Relaxed surfaces of BaSrTi2Si2O10 (Pc)

Miller indices refer to the conventional cell with roughly a = 6.8 Å, b = 9.0 Å, c = 7.2 Å, beta = 113.8°. A slab's termination, or an adsorbate's site, needn't be the most stable one. Unless it was free, the lattice is the bulk crystal's, which may come from another functional.

A (100) slab (4 Ba, 40 O, 8 Si, 4 Sr and 8 Ti atoms), relaxed in r2SCAN with the first 28 atoms held:
64
Lattice="7.1244 0 0 0 9.0508 0 0 0 27.4847" pbc="T T F"
O 2.307 1.826 11.55
O 5.869 7.225 11.55
Ti 6.361 0.058 12.032
Ti 2.799 8.993 12.032
Si 1.128 2.829 12.129
Si 4.69 6.222 12.129
O 4.636 0.527 12.278
Sr 4.513 3.016 12.3
Sr 0.951 6.034 12.3
O 1.074 8.523 12.278
O 6.95 1.932 12.581
O 3.388 7.119 12.581
O 1.748 3.773 13.307
O 5.31 5.278 13.307
O 2.69 0.843 14.177
O 6.252 8.208 14.177
O 4.614 2.655 14.798
O 1.052 6.396 14.798
Ba 7.092 1.485 15.147
Ba 3.53 7.566 15.147
O 6.964 4.023 15.199
O 3.402 5.027 15.199
Si 3.35 1.763 15.34
Si 6.912 7.288 15.34
Ti 5.243 4.486 15.405
Ti 1.681 4.565 15.405
O 2.207 2.736 16.013
O 5.77 6.314 16.013
O 5.254 0.939 7.943
O 1.692 8.111 7.943
Ba 2.67 1.4 8.518
Ba 6.232 7.651 8.518
O 0.193 2.613 8.635
O 3.755 6.438 8.635
O 2.519 4.054 8.695
O 6.082 4.997 8.695
Si 5.966 1.785 9.095
Si 2.404 7.266 9.095
Ti 0.751 4.346 9.218
Ti 4.313 4.705 9.218
O 4.843 2.836 9.704
O 1.281 6.214 9.704
O 6.482 0.683 10.234
O 2.92 8.368 10.234
O 0.601 3.897 10.986
O 4.163 5.154 10.986
O 3.924 0.743 16.51
O 0.362 8.308 16.51
O 5.129 3.799 17.18
O 1.566 5.251 17.18
O 6.821 1.666 17.858
O 3.259 7.385 17.858
Ti 3.769 0.239 18.286
Ti 0.207 8.812 18.286
Si 5.705 2.781 18.38
Si 2.143 6.269 18.38
Sr 1.847 3.139 18.716
Sr 5.409 5.912 18.716
O 2.016 0.535 18.758
O 5.578 8.515 18.758
O 4.361 1.957 18.896
O 0.799 7.094 18.896
O 6.483 3.756 19.378
O 2.921 5.295 19.378

A (010) slab (4 Ba, 40 O, 8 Si, 4 Sr and 8 Ti atoms), relaxed in r2SCAN:
64
Lattice="7.1244 0 0 2.6467 6.2772 0 0 0 33.7858" pbc="T T F"
O 2.557 3.981 7.361
O 6.317 0.494 8.409
Ti 2.792 5.199 8.48
O 5.196 2.864 9.038
Ba 2.628 1.861 9.072
Si 5.87 1.549 9.604
O 4.349 5.524 9.652
O 2.179 4.347 10.073
O 4.74 0.744 10.535
O 7.223 1.979 10.465
Sr 6.652 4.439 10.679
Si 3.515 4.855 10.937
O 2.434 1.647 11.716
O 4.335 3.712 11.706
O 3.07 5.975 12.001
Ti 0.732 1.594 12.321
Ti 4.236 1.346 12.377
O 5.919 1.705 12.79
O 7.856 3.504 13.038
O 6.727 5.834 13.007
Sr 3.695 4.614 13.964
Si 7.312 4.677 14.035
O 1.235 0.943 14.19
O 3.634 2.057 14.21
O 6.052 4.217 14.991
O 8.519 5.236 15.006
Si 2.408 1.538 15.162
Ba 6.05 1.621 15.357
O 1.815 2.724 16.12
O 2.955 0.331 16.176
O 3.729 4.62 16.386
Ti 5.482 4.763 16.868
Ti 9.044 4.763 16.918
O 7.291 4.62 17.4
O 6.517 0.331 17.61
O 5.377 2.724 17.666
Ba 2.488 1.621 18.428
Si 5.97 1.538 18.623
O 2.489 4.217 18.795
O 4.957 5.236 18.78
O 4.797 0.943 19.596
O 7.196 2.057 19.576
Sr 7.257 4.614 19.821
Si 3.749 4.677 19.751
O 4.294 3.504 20.748
O 3.165 5.834 20.778
O 2.357 1.705 20.996
Ti 0.674 1.346 21.409
Ti 4.294 1.594 21.465
O 6.632 5.975 21.785
O 5.996 1.647 22.07
O 7.897 3.712 22.08
Si 7.077 4.855 22.849
Sr 3.09 4.439 23.107
O 1.177 0.744 23.251
O 3.66 1.979 23.321
O 5.741 4.347 23.713
O 7.911 5.524 24.134
Si 2.308 1.549 24.182
Ba 6.19 1.861 24.714
O 1.634 2.864 24.748
Ti 6.354 5.199 25.306
O 2.755 0.494 25.377
O 6.119 3.981 26.425

A (110) slab (6 Ba, 60 O, 12 Si, 6 Sr and 12 Ti atoms), relaxed in r2SCAN with the first 38 atoms held:
96
Lattice="7.1244 0 0 2.6467 11.0145 0 0 0 32.2293" pbc="T T F"
Sr 7.16 5.084 12.754
O 6.831 7.62 12.878
O 5.336 2.228 13.058
O 4.394 5.131 14.013
O 5.625 10.625 14.093
Ba 2.615 2.203 14.221
Si 7.337 7.816 14.441
Si 5.997 2.322 14.538
Sr 3.598 7.564 14.474
O 8.516 8.97 14.536
O 7.261 3.364 14.602
O 6.54 0.791 14.912
O 7.957 6.369 14.871
O 6.034 8.295 15.324
O 4.854 2.738 15.646
O 2.486 4.26 15.71
O 3.721 9.622 15.874
Ti 5.445 10.148 15.94
Ti 9.007 10.243 16.006
Ti 7.889 4.522 16.144
Ti 4.327 4.587 16.189
O 6.048 5.084 16.282
O 7.283 10.489 16.475
O 2.307 0.956 16.617
O 3.699 6.437 16.733
O 7.746 2.982 17.301
O 8.898 8.28 17.256
O 6.95 0.455 17.525
Si 1.128 1.45 17.665
O 8.416 5.678 17.685
Si 2.434 6.861 17.687
Ba 6.177 7.2 17.687
Sr 4.513 1.507 17.912
O 4.184 4.042 18.036
O 5.336 9.665 18.216
O 1.748 1.554 19.171
O 2.978 7.047 19.251
Ba 2.615 9.64 19.379
O 7.703 6.138 7.975
Ba 5.28 5.662 8.709
O 5.487 3.185 9.123
Si 1.503 6.032 9.242
O 2.818 7.04 9.352
Sr 3.901 0.368 9.493
O 1.688 1.508 9.529
O 2.236 4.547 9.456
O 3.665 9.975 9.961
O 5.262 7.858 10.221
Si 0.754 0.5 10.377
O 6.295 0.885 10.406
O 7.596 6.306 10.546
Ti 2.093 3.166 10.622
Ti 3.482 8.156 10.706
Ti 5.574 2.851 10.792
O 8.509 8.787 10.78
O 3.742 2.221 10.912
Ti 6.959 8.01 11.084
O 7.483 3.18 11.212
O 5.05 4.67 11.446
O 6.212 10.03 11.555
O 1.418 0.577 11.99
O 3.383 6.666 12.055
O 2.522 4.179 12.294
Si 3.841 5.143 12.461
O 3.882 9.106 12.568
Si 4.965 10.291 12.561
Ba 8.49 10.684 12.645
Sr 1.226 3.994 19.532
Si 4.756 4.389 19.59
O 5.833 5.584 19.66
Si 5.918 9.669 19.761
O 7.181 10.716 19.85
O 5.665 3.102 20.176
O 6.379 8.146 20.194
O 3.444 4.641 20.516
O 4.742 10.108 20.826
O 6.74 0.565 21.034
Ti 2.748 6.625 21.019
O 8.271 5.881 21.237
Ti 1.518 0.905 21.492
O 3.338 1.525 21.452
Ti 6.247 6.548 21.466
Ti 5.002 0.574 21.603
O 2.129 8.307 21.622
O 0.816 2.884 21.711
Si 6.349 3.211 21.784
O 4.43 6.818 21.923
O 6.023 4.732 22.235
O 5.478 2.198 22.686
O 7.511 10.126 22.671
Ba 3.231 3.517 22.927
O 6.916 7.63 22.85
Si 8.232 8.646 22.926
O 1.512 0.44 23.126
Sr 4.316 9.029 23.189
O 2.102 8.576 24.145

A (11-1) slab (6 Ba, 60 O, 12 Si, 6 Sr and 12 Ti atoms), relaxed in r2SCAN with the first 36 atoms held:
96
Lattice="7.7106 0 0 4.1373 10.7497 0 0 0 32.5034" pbc="T T F"
Sr 1.94 4.964 13.589
Ti 4.892 3.074 13.815
Ti 10.506 8.351 13.788
Ba 5.756 6.494 14.04
Sr 7.582 0.859 14.402
O 3.655 1.875 14.683
O 9.704 7.121 14.837
O 4.033 4.53 14.937
O 9.828 9.872 14.905
O 6.298 2.948 15.133
O 7.759 5.233 15.377
O 4.478 8.389 15.398
O 6.102 10.565 15.36
O 1.155 2.797 15.569
O 7.085 8.079 15.65
Si 7.546 3.689 15.927
Si 5.809 9.089 16.01
Ti 2.824 1.443 16.214
Ti 8.437 6.883 16.292
Si 3.74 4.556 16.549
Si 9.615 10.017 16.538
O 4.229 0.298 16.879
O 2.41 5.405 16.93
O 3.624 3.024 17.136
O 9.227 8.548 17.168
O 10.934 10.714 17.199
O 5.016 5.305 17.317
O 7.158 3.73 17.525
O 5.693 9.196 17.647
O 1.586 1.155 17.667
O 7.636 6.444 17.847
Ba 3.688 7.43 18.084
Sr 5.514 1.835 18.472
Ti 6.369 5.221 18.671
Ti 4.892 10.694 18.698
Ba 1.619 3.365 18.923
O 9.324 7.073 7.836
Ba 9.848 9.597 8.992
Ti 8.915 6.369 9.314
O 7.67 5.037 9.594
Sr 3.96 3.718 9.918
O 2.021 2.504 9.999
O 8.267 7.932 10.143
O 2.815 6.039 10.251
O 4.672 0.736 10.427
O 4.17 8.392 10.446
O 6.2 2.91 10.468
O 7.181 0.335 10.638
O 5.31 5.857 10.774
Si 4.05 6.837 11.005
Si 5.975 1.405 11.083
Ti 6.942 4.543 11.197
Ti 4.855 9.932 11.482
Si 1.817 2.446 11.561
Si 7.835 7.813 11.708
O 6.5 8.735 11.938
O 1.501 0.903 12.142
O 8.325 3.503 12.055
O 7.732 6.257 12.167
O 3.181 3.055 12.33
O 9.08 8.502 12.55
O 3.605 6.95 12.606
O 5.807 1.55 12.724
O 5.716 4.249 12.759
O 4.026 9.633 12.956
Ba 7.866 10.711 13.114
Sr 7.53 8.325 19.39
O 3.728 9.42 19.611
O 5.521 4.01 19.676
O 7.54 1.324 19.823
O 5.584 6.745 19.771
O 6.331 10.511 19.963
O 3.678 1.997 20.291
O 8.073 5.293 20.251
O 9.648 7.467 20.413
O 8.917 10.228 20.419
O 2.99 4.927 20.568
Si 3.495 0.444 20.718
Si 9.403 5.915 21.018
Ti 10.523 9.112 21.024
Ti 4.401 3.832 21.306
Si 7.224 1.475 21.448
Si 5.379 6.937 21.408
O 6.034 2.509 21.781
O 4.105 7.939 21.834
O 5.211 5.424 22.036
O 6.633 7.743 21.997
O 11.211 10.682 22.045
O 0.869 2.185 22.078
O 3.145 0.324 22.309
O 9.246 5.888 22.591
O 3.622 3.293 22.879
Ti 2.438 1.885 23.078
Ba 7.382 4.528 23.094
Sr 5.545 9.593 23.121
O 1.895 1.193 24.52
